Relaxed crystal structures

Lu2Ni2Bi (Cmmm), relaxed in r2SCAN:
{"group": "Cmmm", "cell": {"a": 4.1, "b": 13.639, "c": 3.556}, "sites": [["Lu", "4i", 0, 0.1427, 0], ["Ni", "4j", 0, 0.2974, 0.5], ["Bi", "2c", 0.5, 0, 0.5]]}

NbNi2Si2 (I4/mmm), relaxed in r2SCAN:
{"group": "I4/mmm", "cell": {"a": 3.584, "c": 9.935}, "sites": [["Nb", "2a", 0, 0, 0], ["Ni", "4d", 0, 0.5, 0.25], ["Si", "4e", 0, 0, 0.384]]}

Ni2PdBe2 (I4/mmm), relaxed in r2SCAN:
{"group": "I4/mmm", "cell": {"a": 2.671, "c": 14.041}, "sites": [["Pd", "2a", 0, 0, 0], ["Be", "4e", 0, 0, 0.3904], ["Ni", "4e", 0, 0, 0.1934]]}

Ni2PdAl2 (I4/mmm), relaxed in r2SCAN:
{"group": "I4/mmm", "cell": {"a": 2.954, "c": 14.225}, "sites": [["Pd", "2a", 0, 0, 0], ["Al", "4e", 0, 0, 0.3847], ["Ni", "4e", 0, 0, 0.2006]]}

Ni2RuBe2 (I4/mmm), relaxed in r2SCAN:
{"group": "I4/mmm", "cell": {"a": 2.653, "c": 14.119}, "sites": [["Ru", "2a", 0, 0, 0], ["Be", "4e", 0, 0, 0.393], ["Ni", "4e", 0, 0, 0.1938]]}

Ni2RuAl2 (I4/mmm), relaxed in r2SCAN:
{"group": "I4/mmm", "cell": {"a": 2.933, "c": 14.155}, "sites": [["Ru", "2a", 0, 0, 0], ["Al", "4e", 0, 0, 0.3948], ["Ni", "4e", 0, 0, 0.2012]]}

V2Ni2Al (I4/mmm), relaxed in PBE:
{"group": "I4/mmm", "cell": {"a": 2.928, "c": 14.711}, "sites": [["Al", "2a", 0, 0, 0], ["Ni", "4e", 0, 0, 0.3967], ["V", "4e", 0, 0, 0.1981]]}

MgNi2Ge2 (I4/mmm), relaxed in PBE:
{"group": "I4/mmm", "cell": {"a": 3.977, "c": 9.904}, "sites": [["Mg", "2a", 0, 0, 0], ["Ni", "4d", 0, 0.5, 0.25], ["Ge", "4e", 0, 0, 0.3762]]}

Ni2Cu2Al (I4/mmm), relaxed in r2SCAN:
{"group": "I4/mmm", "cell": {"a": 2.81, "c": 14.324}, "sites": [["Al", "2a", 0, 0, 0], ["Ni", "4e", 0, 0, 0.4017], ["Cu", "4e", 0, 0, 0.2008]]}

TiNi2Zn2 (I4/mmm), relaxed in PBE:
{"group": "I4/mmm", "cell": {"a": 3.083, "c": 13.866}, "sites": [["Ti", "2a", 0, 0, 0], ["Ni", "4e", 0, 0, 0.4035], ["Zn", "4e", 0, 0, 0.1964]]}

Ni2PdZn2 (I4/mmm), relaxed in r2SCAN:
{"group": "I4/mmm", "cell": {"a": 2.85, "c": 15.111}, "sites": [["Pd", "2a", 0, 0, 0], ["Zn", "4e", 0, 0, 0.3878], ["Ni", "4e", 0, 0, 0.2045]]}

TiNi2Ga2 (I4/mmm), relaxed in PBE:
{"group": "I4/mmm", "cell": {"a": 3.224, "c": 13.386}, "sites": [["Ti", "2a", 0, 0, 0], ["Ni", "4e", 0, 0, 0.4018], ["Ga", "4e", 0, 0, 0.1943]]}

ScNi2Cu2 (I4/mmm), relaxed in r2SCAN:
{"group": "I4/mmm", "cell": {"a": 3.049, "c": 13.752}, "sites": [["Sc", "2a", 0, 0, 0], ["Ni", "4e", 0, 0, 0.3883], ["Cu", "4e", 0, 0, 0.2051]]}

TiNi2Si2 (I4/mmm), relaxed in r2SCAN:
{"group": "I4/mmm", "cell": {"a": 3.586, "c": 9.898}, "sites": [["Ti", "2a", 0, 0, 0], ["Ni", "4d", 0, 0.5, 0.25], ["Si", "4e", 0, 0, 0.3858]]}
